Relaxed structures from a DFT study of a single Au adatom on Au(111) under 1.5% of biaxial compression

They can include metastable forms and reference structures, such as a clean host or a free molecule. Learned potentials proposed many of the starting structures, and made any amorphous part.

A clean slab (Au64), relaxed in r2SCAN+rVV10 with the first 32 atoms held:
64
Lattice="11.4245 0 0 5.7123 9.894 0 0 0 22.6" pbc="T T F"
Au 1.428 0.825 2
Au 4.284 0.825 2
Au 7.14 0.825 2
Au 9.996 0.825 2
Au 2.856 3.298 2
Au 5.712 3.298 2
Au 8.568 3.298 2
Au 11.425 3.298 2
Au 4.284 5.772 2
Au 7.14 5.772 2
Au 9.996 5.772 2
Au 12.853 5.772 2
Au 5.712 8.245 2
Au 8.568 8.245 2
Au 11.425 8.245 2
Au 14.281 8.245 2
Au 2.856 1.649 4.367
Au 5.712 1.649 4.367
Au 8.568 1.649 4.367
Au 11.425 1.649 4.367
Au 4.284 4.123 4.367
Au 7.14 4.123 4.367
Au 9.996 4.123 4.367
Au 12.853 4.123 4.367
Au 5.712 6.596 4.367
Au 8.568 6.596 4.367
Au 11.425 6.596 4.367
Au 14.281 6.596 4.367
Au 7.14 9.069 4.367
Au 9.997 9.069 4.367
Au 12.853 9.069 4.367
Au 15.709 9.069 4.367
Au 0 0 6.756
Au 2.856 0 6.756
Au 5.712 0 6.756
Au 8.568 0 6.756
Au 1.428 2.474 6.756
Au 4.284 2.474 6.756
Au 7.14 2.474 6.756
Au 9.997 2.474 6.756
Au 2.856 4.947 6.756
Au 5.712 4.947 6.756
Au 8.568 4.947 6.756
Au 11.425 4.947 6.756
Au 4.284 7.421 6.756
Au 7.14 7.421 6.756
Au 9.996 7.421 6.756
Au 12.853 7.421 6.756
Au 1.428 0.825 9.199
Au 4.284 0.825 9.199
Au 7.14 0.825 9.199
Au 9.996 0.825 9.199
Au 2.856 3.298 9.199
Au 5.712 3.298 9.199
Au 8.568 3.298 9.199
Au 11.425 3.298 9.199
Au 4.284 5.772 9.199
Au 7.14 5.772 9.199
Au 9.996 5.772 9.199
Au 12.853 5.772 9.199
Au 5.712 8.245 9.199
Au 8.568 8.245 9.199
Au 11.425 8.245 9.199
Au 14.281 8.245 9.199

A clean slab (Au64), relaxed in PBEsol with the first 32 atoms held:
64
Lattice="11.3758 0 0 5.6879 9.8517 0 0 0 22.5035" pbc="T T F"
Au 1.422 0.821 1.992
Au 4.266 0.821 1.992
Au 7.11 0.821 1.992
Au 9.954 0.821 1.992
Au 2.844 3.284 1.992
Au 5.688 3.284 1.992
Au 8.532 3.284 1.992
Au 11.376 3.284 1.992
Au 4.266 5.747 1.992
Au 7.11 5.747 1.992
Au 9.954 5.747 1.992
Au 12.798 5.747 1.992
Au 5.688 8.21 1.992
Au 8.532 8.21 1.992
Au 11.376 8.21 1.992
Au 14.22 8.21 1.992
Au 2.844 1.642 4.349
Au 5.688 1.642 4.349
Au 8.532 1.642 4.349
Au 11.376 1.642 4.349
Au 4.266 4.105 4.349
Au 7.11 4.105 4.349
Au 9.954 4.105 4.349
Au 12.798 4.105 4.349
Au 5.688 6.568 4.349
Au 8.532 6.568 4.349
Au 11.376 6.568 4.349
Au 14.22 6.568 4.349
Au 7.11 9.031 4.349
Au 9.954 9.031 4.349
Au 12.798 9.031 4.349
Au 15.642 9.031 4.349
Au 0 0 6.726
Au 2.844 0 6.726
Au 5.688 0 6.726
Au 8.532 0 6.726
Au 1.422 2.463 6.726
Au 4.266 2.463 6.726
Au 7.11 2.463 6.726
Au 9.954 2.463 6.726
Au 2.844 4.926 6.726
Au 5.688 4.926 6.726
Au 8.532 4.926 6.726
Au 11.376 4.926 6.726
Au 4.266 7.389 6.726
Au 7.11 7.389 6.726
Au 9.954 7.389 6.726
Au 12.798 7.389 6.726
Au 1.422 0.821 9.147
Au 4.266 0.821 9.147
Au 7.11 0.821 9.147
Au 9.954 0.821 9.147
Au 2.844 3.284 9.147
Au 5.688 3.284 9.147
Au 8.532 3.284 9.147
Au 11.376 3.284 9.147
Au 4.266 5.747 9.147
Au 7.11 5.747 9.147
Au 9.954 5.747 9.147
Au 12.798 5.747 9.147
Au 5.688 8.21 9.147
Au 8.532 8.21 9.147
Au 11.376 8.21 9.147
Au 14.22 8.21 9.147

A clean slab (Au64), relaxed in RPBE with the first 32 atoms held:
64
Lattice="11.6962 0 0 5.8481 10.1292 0 0 0 23.1374" pbc="T T F"
Au 1.462 0.844 2.048
Au 4.386 0.844 2.048
Au 7.31 0.844 2.048
Au 10.234 0.844 2.048
Au 2.924 3.376 2.048
Au 5.848 3.376 2.048
Au 8.772 3.376 2.048
Au 11.696 3.376 2.048
Au 4.386 5.909 2.048
Au 7.31 5.909 2.048
Au 10.234 5.909 2.048
Au 13.158 5.909 2.048
Au 5.848 8.441 2.048
Au 8.772 8.441 2.048
Au 11.696 8.441 2.048
Au 14.62 8.441 2.048
Au 2.924 1.688 4.471
Au 5.848 1.688 4.471
Au 8.772 1.688 4.471
Au 11.696 1.688 4.471
Au 4.386 4.221 4.471
Au 7.31 4.221 4.471
Au 10.234 4.221 4.471
Au 13.158 4.221 4.471
Au 5.848 6.753 4.471
Au 8.772 6.753 4.471
Au 11.696 6.753 4.471
Au 14.62 6.753 4.471
Au 7.31 9.285 4.471
Au 10.234 9.285 4.471
Au 13.158 9.285 4.471
Au 16.082 9.285 4.471
Au 0 0 6.912
Au 2.924 0 6.912
Au 5.848 0 6.912
Au 8.772 0 6.912
Au 1.462 2.532 6.912
Au 4.386 2.532 6.912
Au 7.31 2.532 6.912
Au 10.234 2.532 6.912
Au 2.924 5.065 6.912
Au 5.848 5.065 6.912
Au 8.772 5.065 6.912
Au 11.696 5.065 6.912
Au 4.386 7.597 6.912
Au 7.31 7.597 6.912
Au 10.234 7.597 6.912
Au 13.158 7.597 6.912
Au 1.462 0.844 9.418
Au 4.386 0.844 9.418
Au 7.31 0.844 9.418
Au 10.234 0.844 9.418
Au 2.924 3.376 9.418
Au 5.848 3.376 9.418
Au 8.772 3.376 9.418
Au 11.696 3.376 9.418
Au 4.386 5.909 9.418
Au 7.31 5.909 9.418
Au 10.234 5.909 9.418
Au 13.158 5.909 9.418
Au 5.848 8.441 9.418
Au 8.772 8.441 9.418
Au 11.696 8.441 9.418
Au 14.62 8.441 9.418
